Relaxed structures from a DFT study of interstitial H in amorphous In-Ga-Zn oxide (In:Ga:Zn = 1:2:1)

They can include metastable forms and reference structures, such as a clean host or a free molecule. Learned potentials proposed many of the starting structures, and made any amorphous part.

A periodic cell (Ga36HIn18O99Zn18, charge -1), relaxed in r2SCAN:
172
Lattice="12.9293 0 0 0 12.9293 0 0 0 12.9293" pbc="T T T"
In 5.525 4.964 0.032
Zn 12.392 7.351 0.23
In 9.333 5.665 0.488
Ga 2.371 10.841 0.518
Ga 4.867 12.368 0.497
O 4.304 7.524 0.587
O 6.337 11.155 0.637
Zn 6.635 2.18 0.761
Ga 7.975 11.938 0.81
O 0.806 4.273 0.88
O 11.361 8.938 0.926
In 5.327 9.314 0.874
O 3.634 4.784 0.967
O 0.66 0.648 1.075
Ga 12.017 1.543 1.35
O 10.314 0.926 1.432
O 9.118 7.526 1.423
O 0.892 7.749 1.372
O 5.319 0.906 1.475
In 2.598 6.693 1.512
O 3.969 10.879 1.513
O 1.142 10.819 1.871
O 6.086 4.521 2.058
O 9.163 4.836 2.427
O 7.517 2.181 2.514
Ga 10.423 8.661 2.512
Zn 7.748 8.067 2.623
Zn 0.411 9.143 2.587
O 7.965 12.422 2.627
Ga 0.829 12.507 2.557
Ga 0.791 3.744 2.659
O 5.973 8.635 2.705
O 8.932 9.727 2.783
Zn 9.184 1.101 2.944
O 12.345 2.513 2.879
Ga 7.615 3.987 2.948
O 2.435 3.044 3.106
In 4.211 4.346 3.14
Ga 6.106 0.92 3.223
O 3.155 6.145 3.399
O 11.09 7.103 3.397
Zn 3.7 11.434 3.366
O 12.238 12.796 3.505
O 2.362 12.879 3.51
O 0.365 5.125 3.707
O 11.701 9.581 3.697
Ga 9.7 5.964 3.796
O 4.813 2.284 3.872
Ga 8.403 11.061 3.879
Ga 3.07 1.592 4.048
O 5.048 12.558 4.028
O 8.422 7.193 4.26
O 0.948 8.15 4.297
Ga 5.621 9.192 4.418
Ga 11.855 1.549 4.544
O 10.004 1.739 4.56
O 3.955 9.947 4.572
O 7.573 4.118 4.751
Ga 12.07 7.869 4.825
O 6.887 10.507 4.828
O 6.953 1.053 5
In 1.748 6.051 4.997
In 11.672 11.294 4.966
O 9.594 11.872 4.994
Zn 12.024 4.678 5.129
O 4.776 4.677 5.193
O 10.15 4.93 5.213
O 6.018 7.794 5.526
In 2.25 9.26 5.503
O 12.579 2.925 5.606
In 5.975 2.997 5.572
O 0.865 10.872 5.575
O 2.34 1.501 5.763
In 6.022 12.167 5.814
O 12.719 6.35 5.942
Zn 4.755 6.422 5.916
Ga 7.796 7.479 5.929
Zn 1.414 12.728 5.931
O 12.322 0.361 6.009
In 8.804 0.814 6.013
O 3.009 7.37 6.086
Ga 8.74 4.326 6.263
O 11.097 8.331 6.3
O 2.1 4.429 6.376
Ga 1.242 2.841 6.482
O 7.694 2.798 6.988
O 7.96 5.942 6.952
O 8.097 8.85 7.145
O 11.402 11.127 7.13
O 7.618 12.415 7.163
O 4.555 12.372 7.264
O 4.867 2.731 7.385
Ga 11.408 0.02 7.593
Zn 3.597 4.328 7.552
O 2.337 9.519 7.637
O 9.98 1.171 7.733
In 12.215 7.035 7.825
In 10.141 9.357 7.82
O 1.667 12.345 7.849
O 9.682 4.281 7.944
O 4.349 6.099 7.94
O 4.788 8.837 7.889
In 0.521 10.604 7.904
Ga 3.145 7.674 8.034
Zn 3.998 10.648 8.035
Ga 4.486 1.057 8.145
O 0.969 2.52 8.316
Ga 6.568 8.769 8.267
O 1.414 6.898 8.433
Ga 6.821 2.865 8.612
Ga 8.774 5.971 8.642
O 12.176 9.056 8.673
Ga 7.911 11.627 8.744
Ga 9.836 2.681 8.849
O 10.153 7.292 8.8
Ga 1.21 0.743 9.015
O 12.314 0.096 9.149
O 9.535 10.825 9.149
O 6.01 1.319 9.19
O 6.634 10.377 9.153
Zn 12.764 3.807 9.342
H 3.305 4.105 9.282
O 7.114 7.272 9.291
O 3.151 1.111 9.434
Zn 5.552 5.901 9.372
O 6.827 4.47 9.477
O 12.104 5.659 9.486
O 11.308 2.692 9.928
O 8.351 2.49 10.017
O 3.882 10.935 9.998
O 3.111 8.005 10.128
O 0.972 10.452 10.141
Zn 2.648 2.955 10.186
O 9.143 5.487 10.41
In 1.101 6.368 10.38
O 8.041 12.384 10.409
Ga 12.413 9.442 10.469
Ga 2.598 9.744 10.531
Ga 10.727 6.594 10.621
Ga 12.007 1.156 10.755
Zn 3.559 12.703 10.773
O 0.92 1.112 10.868
Zn 5.782 10.711 10.861
Ga 9.721 11.601 10.917
In 6.87 1.031 11.036
O 0.941 4.274 10.999
Ga 7.922 4.146 11.111
O 5.032 6.072 11.225
O 12.482 7.733 11.171
In 7.435 7.568 11.332
O 11.125 10.345 11.338
O 10.529 0.273 11.363
O 9.501 7.942 11.559
O 5.349 12.593 11.581
Ga 3.808 7.344 11.729
O 5.973 8.974 11.791
O 6.397 3.132 12.028
O 2.961 2.713 12.079
O 2.276 6.232 12.137
O 2.709 9.475 12.336
Zn 12.325 4.177 12.37
O 7.424 5.801 12.447
O 11.247 5.823 12.457
Zn 1.849 1.228 12.615
In 9.696 1.778 12.558
O 11.822 2.331 12.572
O 9.059 3.706 12.574
Ga 2.257 4.316 12.64
Ga 10.118 9.359 12.59
O 9.039 10.883 12.651
O 2.953 12.47 12.673
O 7.867 0.724 12.901

A periodic cell (Ga36HIn18O99Zn18, charge -1), relaxed in HSE06:
172
Lattice="12.9293 0 0 0 12.9293 0 0 0 12.9293" pbc="T T T"
In 5.535 4.914 0.015
Zn 12.386 7.369 0.228
In 9.334 5.644 0.498
Ga 2.366 10.865 0.518
Ga 4.879 12.369 0.494
O 4.238 7.614 0.567
O 6.35 11.165 0.641
Zn 6.65 2.149 0.763
Ga 7.989 11.937 0.797
O 0.802 4.28 0.886
O 11.34 8.944 0.924
In 5.359 9.325 0.883
O 3.644 4.832 0.953
O 0.65 0.634 1.068
Ga 12.03 1.556 1.345
O 10.328 0.953 1.428
O 0.868 7.719 1.409
O 5.325 0.898 1.479
In 2.601 6.726 1.518
O 9.125 7.478 1.451
O 3.982 10.879 1.481
O 1.166 10.826 1.898
O 6.076 4.491 2.047
O 9.143 4.818 2.43
O 7.508 2.164 2.527
Ga 10.424 8.642 2.513
Zn 7.756 8.038 2.649
Zn 0.416 9.148 2.598
O 8.026 12.386 2.607
Ga 0.834 12.513 2.559
Ga 0.788 3.764 2.664
O 5.982 8.63 2.7
O 8.934 9.687 2.809
Zn 9.184 1.082 2.935
O 12.372 2.501 2.882
Ga 7.599 3.97 2.957
O 2.442 3.075 3.083
In 4.209 4.368 3.134
Ga 6.077 0.945 3.24
Zn 3.711 11.441 3.346
O 3.127 6.142 3.391
O 11.078 7.099 3.42
O 12.255 12.79 3.522
O 2.389 12.901 3.462
O 0.354 5.119 3.733
O 11.699 9.575 3.702
Ga 9.69 5.952 3.791
O 4.792 2.278 3.886
Ga 8.411 11.04 3.877
Ga 3.04 1.618 4.028
O 5.092 12.522 4.013
O 8.409 7.161 4.281
O 0.943 8.154 4.322
Ga 5.621 9.194 4.41
Ga 11.852 1.547 4.546
O 3.944 9.929 4.535
O 10.003 1.711 4.555
O 7.553 4.1 4.755
Ga 12.065 7.87 4.835
O 6.889 10.502 4.83
O 6.945 1.058 5.014
In 1.735 6.057 5.001
In 11.673 11.288 4.965
O 9.598 11.85 4.997
O 4.792 4.691 5.159
Zn 12.008 4.681 5.155
O 10.128 4.91 5.204
O 6.011 7.794 5.516
In 2.26 9.258 5.499
O 12.555 2.923 5.62
In 5.95 3.001 5.587
O 0.867 10.863 5.577
O 2.282 1.506 5.717
In 6.033 12.17 5.811
Zn 4.744 6.421 5.924
Ga 7.78 7.476 5.939
Zn 1.385 12.731 5.936
O 12.308 0.358 6.006
In 8.806 0.793 5.996
O 12.713 6.353 5.96
O 2.996 7.367 6.092
Ga 8.717 4.331 6.26
O 11.101 8.332 6.31
O 2.092 4.431 6.366
Ga 1.227 2.849 6.473
O 7.663 2.82 6.993
O 7.96 5.945 6.967
O 11.416 11.126 7.13
O 8.096 8.836 7.157
O 7.626 12.409 7.155
O 4.79 2.705 7.333
O 4.589 12.369 7.279
Ga 11.409 0.017 7.589
Zn 3.568 4.32 7.573
O 2.352 9.525 7.619
O 9.978 1.17 7.71
In 12.224 7.048 7.833
In 10.147 9.352 7.818
O 1.651 12.35 7.844
O 9.669 4.275 7.938
O 4.799 8.83 7.894
In 0.532 10.595 7.884
O 4.341 6.093 7.95
Ga 3.15 7.676 8.037
Ga 4.491 1.064 8.145
Zn 4.014 10.643 8.054
O 0.98 2.525 8.307
Ga 6.575 8.766 8.286
O 1.417 6.923 8.461
Ga 6.885 2.874 8.648
Ga 8.798 5.969 8.638
O 12.177 9.056 8.66
Ga 7.921 11.617 8.73
Ga 9.854 2.676 8.829
O 10.158 7.296 8.804
Ga 1.208 0.75 9.007
O 12.311 0.124 9.14
O 9.537 10.815 9.14
O 5.994 1.376 9.207
O 6.642 10.38 9.155
Zn 12.772 3.81 9.345
H 3.301 4.113 9.311
O 7.105 7.279 9.316
O 3.155 1.096 9.435
Zn 5.551 5.904 9.388
O 6.828 4.474 9.506
O 12.104 5.671 9.479
O 11.313 2.695 9.913
O 8.364 2.497 9.997
O 3.889 10.916 10.02
O 3.136 8.02 10.141
O 0.971 10.447 10.088
Zn 2.65 2.933 10.204
O 9.149 5.499 10.408
In 1.08 6.366 10.384
O 8.067 12.41 10.373
Ga 12.42 9.446 10.451
Ga 2.583 9.745 10.537
Ga 10.728 6.603 10.626
Ga 12.012 1.169 10.747
Zn 3.579 12.692 10.773
O 0.923 1.122 10.858
Zn 5.795 10.689 10.868
Ga 9.734 11.616 10.9
In 6.881 1.02 11.025
O 0.932 4.287 10.998
Ga 7.937 4.154 11.114
O 12.476 7.741 11.165
O 5.016 6.049 11.25
In 7.461 7.557 11.342
O 11.138 10.357 11.319
O 10.539 0.285 11.357
O 9.506 7.956 11.564
O 5.372 12.586 11.58
Ga 3.786 7.313 11.728
O 6.044 8.979 11.83
O 6.418 3.117 12.034
O 2.947 2.734 12.101
O 2.25 6.236 12.132
O 2.556 9.499 12.331
Zn 12.326 4.188 12.373
O 7.429 5.787 12.444
O 11.235 5.829 12.457
Zn 1.847 1.227 12.613
In 9.711 1.776 12.561
O 11.826 2.338 12.569
O 9.078 3.699 12.559
Ga 10.134 9.382 12.568
O 9.053 10.897 12.627
Ga 2.252 4.336 12.654
O 2.968 12.486 12.673
O 7.885 0.721 12.881

A periodic cell (Ga36In18O99Zn18), relaxed in r2SCAN:
171
Lattice="12.9293 0 0 0 12.9293 0 0 0 12.9293" pbc="T T T"
In 5.548 4.989 0.057
Zn 12.409 7.356 0.231
In 9.351 5.683 0.47
Ga 4.874 12.387 0.497
O 4.331 7.488 0.565
Ga 2.387 10.87 0.558
O 6.327 11.159 0.603
Zn 6.655 2.182 0.745
In 5.288 9.326 0.834
Ga 7.966 11.948 0.786
O 0.829 4.16 0.877
O 11.374 8.944 0.932
O 3.647 4.793 1.012
O 0.639 0.617 1.091
Ga 12.014 1.556 1.337
O 10.306 0.965 1.409
O 9.109 7.545 1.4
O 0.919 7.751 1.367
O 5.328 0.915 1.496
In 2.628 6.712 1.547
O 3.981 10.932 1.575
O 1.13 10.817 1.875
O 6.098 4.611 2.088
O 9.186 4.845 2.403
O 7.527 2.22 2.496
Ga 10.405 8.663 2.505
Zn 7.729 8.058 2.607
Zn 0.395 9.139 2.572
Ga 0.758 12.484 2.586
O 7.953 12.451 2.599
Ga 0.867 3.652 2.68
O 5.955 8.651 2.67
O 8.909 9.723 2.804
Zn 9.187 1.131 2.928
O 12.37 2.476 2.892
Ga 7.627 4.025 2.93
O 2.504 2.938 3.148
Ga 6.106 0.992 3.224
In 4.216 4.348 3.162
O 3.206 6.16 3.432
O 11.1 7.103 3.372
Zn 3.645 11.484 3.408
O 12.145 12.759 3.497
O 0.417 5.075 3.672
O 11.694 9.572 3.689
O 2.208 12.837 3.663
Ga 9.723 5.958 3.782
O 4.914 2.426 3.874
Ga 8.387 11.097 3.85
Ga 3.227 1.479 4.117
O 4.756 12.869 4.14
O 8.43 7.181 4.238
O 0.956 8.145 4.283
Ga 5.616 9.245 4.366
Ga 11.852 1.525 4.547
O 10 1.727 4.565
O 3.958 10.002 4.596
O 7.611 4.147 4.74
O 6.773 10.667 4.707
Ga 12.063 7.878 4.807
O 6.966 1.02 4.961
In 1.724 6.081 4.971
In 11.651 11.266 4.977
O 9.572 11.844 5.01
Zn 12.063 4.646 5.097
O 10.19 4.922 5.193
O 4.803 4.73 5.3
O 6.06 7.878 5.497
In 2.251 9.264 5.499
O 12.6 2.896 5.622
In 6.062 3.015 5.575
O 0.835 10.83 5.594
O 2.444 1.504 5.835
In 5.946 12.235 5.816
O 12.701 6.35 5.909
Zn 4.781 6.551 5.871
Ga 7.832 7.494 5.912
Zn 1.44 12.716 5.86
O 12.351 0.344 6.001
In 8.815 0.77 6.006
O 3.015 7.372 6.077
Ga 8.786 4.34 6.253
O 2.044 4.453 6.342
O 11.105 8.353 6.291
Ga 1.28 2.822 6.474
O 7.985 5.955 6.935
O 7.722 2.796 6.979
Zn 3.778 4.387 7.068
O 8.096 8.87 7.129
O 11.391 11.13 7.138
O 7.575 12.433 7.155
O 4.538 12.381 7.31
O 4.88 2.759 7.373
Ga 11.422 0.017 7.582
O 2.355 9.505 7.634
O 9.987 1.156 7.725
In 12.208 7.052 7.798
In 10.139 9.367 7.822
O 1.672 12.324 7.801
O 9.702 4.283 7.94
O 4.784 8.782 7.911
In 0.533 10.581 7.88
O 4.281 6.036 7.989
Ga 3.128 7.648 8.034
Ga 4.462 1.095 8.145
Zn 4.016 10.619 8.056
Ga 6.573 8.762 8.263
O 1.035 2.554 8.353
O 1.396 6.904 8.414
Ga 6.851 2.875 8.611
Ga 8.77 5.976 8.642
O 12.18 9.067 8.675
Ga 7.886 11.632 8.727
Ga 9.835 2.67 8.83
O 10.15 7.305 8.785
Ga 1.207 0.697 8.963
O 12.33 0.113 9.143
O 6.604 10.383 9.125
O 9.51 10.831 9.143
O 5.995 1.354 9.182
Zn 12.698 3.862 9.262
O 7.117 7.27 9.294
O 3.129 1.146 9.435
O 6.868 4.496 9.449
Zn 5.554 5.896 9.369
O 12.108 5.696 9.482
O 11.321 2.696 9.893
O 8.357 2.495 10.007
O 3.891 10.936 10.01
O 3.06 7.984 10.169
O 1 10.454 10.157
Zn 2.182 2.731 10.335
O 9.166 5.504 10.408
In 1.104 6.402 10.373
O 8.005 12.372 10.406
Ga 12.426 9.464 10.468
Ga 10.739 6.617 10.611
Ga 2.62 9.747 10.577
Ga 12.011 1.173 10.748
Zn 3.565 12.715 10.763
O 0.943 1.119 10.865
O 0.989 4.255 10.899
Zn 5.804 10.731 10.863
Ga 9.706 11.613 10.9
In 6.864 1.048 11.021
Ga 7.928 4.173 11.107
O 4.944 5.954 11.206
O 12.495 7.754 11.174
O 10.514 0.295 11.32
In 7.49 7.611 11.324
O 11.136 10.378 11.326
O 9.546 7.962 11.554
O 5.342 12.624 11.58
Ga 3.795 7.277 11.725
O 5.995 8.974 11.773
O 6.412 3.154 12.03
O 2.962 2.707 12.113
O 2.236 6.202 12.165
Zn 12.352 4.173 12.377
O 7.428 5.827 12.414
O 11.285 5.818 12.449
O 2.817 9.52 12.385
In 9.693 1.794 12.531
O 11.841 2.323 12.538
O 9.075 3.727 12.557
Ga 10.151 9.389 12.586
O 9.045 10.893 12.642
Zn 1.875 1.22 12.707
Ga 2.305 4.319 12.691
O 2.967 12.485 12.685
O 7.866 0.734 12.881

A periodic cell (Ga36HIn18O99Zn18, charge +1), relaxed in r2SCAN:
172
Lattice="12.9293 0 0 0 12.9293 0 0 0 12.9293" pbc="T T T"
O 6.15 11.308 0.044
In 5.576 5.101 0.163
Zn 12.497 7.39 0.256
Ga 4.749 12.576 0.426
In 9.381 5.739 0.52
O 4.447 7.387 0.591
Ga 2.439 10.851 0.643
In 5.203 9.386 0.699
Ga 7.821 11.963 0.681
Zn 6.604 2.183 0.764
O 0.806 4.008 0.813
O 3.576 4.74 1.011
O 11.445 8.965 0.983
O 0.57 0.536 1.116
O 10.209 0.896 1.375
Ga 11.926 1.444 1.359
O 9.156 7.647 1.353
O 0.987 7.753 1.442
O 5.281 0.954 1.579
In 2.7 6.72 1.581
O 4.063 11.073 1.6
O 1.194 10.782 1.958
O 6.059 4.632 2.161
O 9.169 4.897 2.431
O 7.514 2.225 2.515
Ga 10.451 8.688 2.547
O 6.029 8.865 2.529
O 7.762 12.398 2.516
Zn 7.76 8.128 2.569
Ga 0.747 12.449 2.636
Ga 0.844 3.576 2.655
Zn 0.432 9.12 2.652
O 8.96 9.752 2.834
Zn 9.146 1.132 2.92
O 12.308 2.451 2.854
Ga 7.628 4.034 2.932
In 4.155 4.24 3.131
O 2.471 2.86 3.169
Ga 6.106 0.938 3.251
O 11.092 7.109 3.419
Zn 3.623 11.493 3.439
O 3.328 6.185 3.497
O 12.123 12.741 3.517
O 0.457 5.055 3.609
O 11.725 9.568 3.746
O 2.168 12.819 3.743
Ga 9.708 5.968 3.836
Ga 8.361 11.134 3.815
O 4.9 2.389 3.902
Ga 3.236 1.43 4.184
O 8.406 7.201 4.209
O 4.731 12.856 4.217
Ga 5.631 9.325 4.262
O 0.971 8.12 4.353
Ga 11.834 1.505 4.549
O 3.917 9.927 4.502
O 9.986 1.742 4.553
O 7.63 4.176 4.741
O 6.78 10.694 4.727
Ga 12.068 7.87 4.855
O 9.549 11.915 4.942
O 6.975 1.008 4.969
In 1.68 6.069 4.986
In 11.619 11.259 5.026
Zn 12.07 4.621 5.053
Zn 4.634 6.614 5.128
O 10.201 4.913 5.223
O 4.802 4.723 5.262
O 6.013 7.878 5.321
O 12.665 2.877 5.539
In 6.079 3.035 5.525
In 2.277 9.253 5.565
O 0.816 10.798 5.674
O 2.49 1.475 5.918
O 12.672 6.303 5.925
Ga 7.749 7.461 5.875
In 5.962 12.236 5.864
Zn 1.418 12.698 5.903
O 12.319 0.338 6.034
In 8.823 0.799 6.024
O 3.05 7.317 6.076
Ga 8.79 4.338 6.28
O 2.081 4.441 6.296
O 11.198 8.393 6.369
Ga 1.308 2.823 6.465
O 7.991 5.955 6.936
O 7.712 2.81 6.971
Zn 3.827 4.575 7.023
O 8.091 8.813 7.109
O 11.303 11.134 7.161
O 7.609 12.429 7.169
O 4.915 2.819 7.382
O 4.547 12.341 7.355
Ga 11.377 0.009 7.614
O 2.445 9.526 7.678
O 9.959 1.178 7.776
In 12.235 7.07 7.831
O 1.654 12.318 7.847
O 4.821 8.674 7.92
In 10.139 9.368 7.871
In 0.58 10.549 7.93
O 9.668 4.275 7.996
Ga 3.195 7.588 8.018
Ga 4.453 1.094 8.094
Zn 4.171 10.543 8.178
O 0.994 2.558 8.328
O 4.085 5.924 8.318
Ga 6.603 8.674 8.264
O 1.386 7.004 8.402
Ga 6.622 2.955 8.466
Ga 8.789 5.967 8.657
Ga 7.824 11.616 8.742
O 10.196 7.288 8.799
O 12.187 9.139 8.767
Ga 1.156 0.719 8.949
Ga 9.787 2.676 8.918
O 6.538 10.34 9.033
O 6.046 1.329 9.085
O 12.305 0.084 9.169
O 9.432 10.817 9.211
Zn 12.74 3.867 9.329
O 7.152 7.204 9.311
O 3.121 1.186 9.381
Zn 5.573 5.843 9.443
O 6.902 4.428 9.477
O 12.182 5.697 9.562
O 11.336 2.715 9.909
Zn 2.276 2.76 10.187
O 4.08 10.952 10.16
O 8.484 2.447 10.287
O 3.082 8 10.252
O 1.107 10.436 10.309
In 1.187 6.467 10.365
O 9.17 5.532 10.451
O 7.723 12.187 10.522
Ga 10.792 6.617 10.642
Ga 12.471 9.509 10.563
Ga 11.943 1.154 10.734
Ga 2.754 9.771 10.697
Zn 3.636 12.74 10.707
O 0.902 1.204 10.829
O 1.321 4.286 10.829
Zn 6.128 10.671 10.937
In 6.841 1.128 10.98
Ga 9.645 11.55 10.955
Ga 7.958 4.169 11.193
O 12.547 7.772 11.217
O 10.404 0.275 11.25
O 4.896 5.833 11.258
In 7.609 7.566 11.323
O 11.135 10.395 11.406
O 9.638 7.97 11.553
O 4.99 0.651 11.774
Ga 3.83 7.218 11.751
O 6.085 8.87 11.759
O 6.422 3.272 12.127
H 3.878 2.316 12.24
O 2.945 2.601 12.157
O 2.198 6.282 12.249
In 9.621 1.8 12.48
O 11.798 2.234 12.547
O 11.33 5.837 12.514
O 7.465 5.855 12.478
O 3.064 9.511 12.521
Zn 1.682 1.041 12.609
O 9.166 3.782 12.639
Zn 12.13 4.109 12.6
Ga 2.237 4.378 12.626
O 2.87 12.407 12.63
Ga 10.165 9.366 12.67
O 8.963 10.83 12.669
O 7.804 0.759 12.859

A periodic cell (Ga36HIn18O99Zn18, charge +1), relaxed in HSE06:
172
Lattice="12.9293 0 0 0 12.9293 0 0 0 12.9293" pbc="T T T"
O 6.167 11.308 0.051
In 5.585 5.076 0.157
Zn 12.489 7.4 0.257
Ga 4.769 12.572 0.429
In 9.372 5.715 0.525
O 4.412 7.419 0.601
Ga 2.455 10.861 0.648
In 5.213 9.387 0.705
Ga 7.84 11.961 0.669
Zn 6.612 2.155 0.76
O 0.807 4.027 0.826
O 3.579 4.757 1.003
O 11.423 8.965 0.979
O 0.556 0.518 1.102
Ga 11.937 1.456 1.35
O 10.222 0.924 1.369
O 9.161 7.592 1.392
O 0.98 7.731 1.456
O 5.293 0.941 1.589
In 2.698 6.722 1.588
O 4.079 11.073 1.595
O 1.205 10.78 1.953
O 6.047 4.625 2.16
O 9.156 4.874 2.432
O 7.5 2.222 2.523
Ga 10.444 8.665 2.544
O 6.032 8.865 2.527
O 7.821 12.377 2.496
Zn 7.756 8.102 2.585
Ga 0.744 12.443 2.626
Ga 0.844 3.587 2.665
Zn 0.435 9.116 2.656
Zn 9.134 1.108 2.905
O 12.334 2.434 2.855
Ga 7.612 4.027 2.942
O 8.957 9.716 2.856
In 4.154 4.252 3.136
O 2.478 2.88 3.16
Ga 6.078 0.979 3.272
O 11.083 7.103 3.442
Zn 3.635 11.505 3.436
O 3.307 6.175 3.496
O 12.133 12.726 3.523
O 0.449 5.047 3.635
O 11.722 9.557 3.747
O 2.175 12.829 3.707
Ga 9.698 5.956 3.828
Ga 8.365 11.117 3.807
O 4.885 2.405 3.921
Ga 3.215 1.44 4.177
O 8.392 7.171 4.223
O 4.726 12.874 4.228
Ga 5.628 9.332 4.254
O 0.966 8.118 4.369
Ga 11.83 1.498 4.545
O 9.983 1.707 4.541
O 3.909 9.924 4.487
O 7.609 4.171 4.746
O 6.766 10.711 4.71
Ga 12.063 7.868 4.863
O 9.548 11.888 4.945
O 6.97 1.016 4.976
In 1.667 6.068 4.995
In 11.619 11.252 5.018
Zn 12.056 4.621 5.078
Zn 4.626 6.62 5.131
O 10.18 4.895 5.213
O 4.798 4.728 5.265
O 6.01 7.886 5.31
O 12.646 2.87 5.549
In 6.067 3.045 5.542
In 2.281 9.25 5.555
O 0.82 10.79 5.67
O 2.454 1.478 5.893
O 12.669 6.305 5.944
Ga 7.739 7.464 5.878
In 5.967 12.248 5.857
Zn 1.4 12.698 5.899
O 12.312 0.333 6.024
In 8.825 0.774 6.007
O 3.039 7.317 6.074
Ga 8.772 4.348 6.283
O 2.072 4.439 6.295
O 11.209 8.39 6.383
Ga 1.293 2.826 6.463
O 7.992 5.966 6.946
O 7.696 2.829 6.977
Zn 3.818 4.575 7.024
O 8.09 8.805 7.116
O 11.312 11.133 7.148
O 7.608 12.425 7.162
O 4.914 2.81 7.388
O 4.567 12.35 7.353
Ga 11.377 0.006 7.601
O 9.957 1.176 7.749
O 2.449 9.527 7.657
In 12.245 7.083 7.841
O 1.635 12.318 7.843
O 4.825 8.678 7.925
In 10.151 9.372 7.867
In 0.592 10.542 7.909
O 9.655 4.279 7.994
Ga 3.198 7.589 8.014
Ga 4.463 1.091 8.108
Zn 4.17 10.546 8.18
O 1.002 2.56 8.329
O 4.087 5.931 8.315
Ga 6.605 8.672 8.275
O 1.389 7.019 8.422
Ga 6.627 2.955 8.479
Ga 8.804 5.982 8.653
Ga 7.83 11.608 8.731
O 10.205 7.3 8.805
O 12.202 9.15 8.756
Ga 1.153 0.722 8.941
Ga 9.78 2.672 8.894
O 6.558 10.332 9.044
O 6.045 1.335 9.097
O 12.299 0.107 9.153
O 9.444 10.824 9.193
Zn 12.735 3.874 9.337
O 7.149 7.21 9.325
O 3.121 1.173 9.382
O 6.874 4.422 9.499
Zn 5.561 5.848 9.461
O 12.183 5.713 9.565
O 11.326 2.717 9.887
Zn 2.264 2.752 10.191
O 4.087 10.95 10.161
O 8.466 2.451 10.251
O 3.089 8.004 10.27
O 1.121 10.429 10.3
O 9.16 5.549 10.447
In 1.181 6.471 10.369
Ga 12.488 9.512 10.55
O 7.744 12.191 10.505
Ga 10.788 6.626 10.649
Ga 11.939 1.167 10.716
Ga 2.764 9.772 10.703
Zn 3.657 12.74 10.717
O 0.895 1.201 10.82
O 1.318 4.292 10.829
Zn 6.144 10.651 10.943
Ga 9.657 11.565 10.935
In 6.859 1.114 10.972
O 10.41 0.289 11.245
Ga 7.957 4.164 11.18
O 12.549 7.782 11.215
O 4.899 5.848 11.285
In 7.617 7.549 11.33
O 11.15 10.405 11.38
O 9.633 7.981 11.56
O 5.018 0.645 11.78
Ga 3.813 7.214 11.77
O 6.132 8.872 11.798
O 6.431 3.273 12.142
H 3.862 2.328 12.248
O 2.933 2.606 12.16
O 2.185 6.28 12.243
In 9.635 1.802 12.483
O 11.804 2.248 12.542
O 7.468 5.848 12.483
O 11.313 5.843 12.515
O 3.067 9.532 12.521
Zn 1.675 1.026 12.601
O 9.176 3.776 12.608
Zn 12.136 4.124 12.609
Ga 2.232 4.385 12.63
Ga 10.186 9.389 12.641
O 8.988 10.846 12.65
O 2.888 12.417 12.64
O 7.824 0.758 12.844
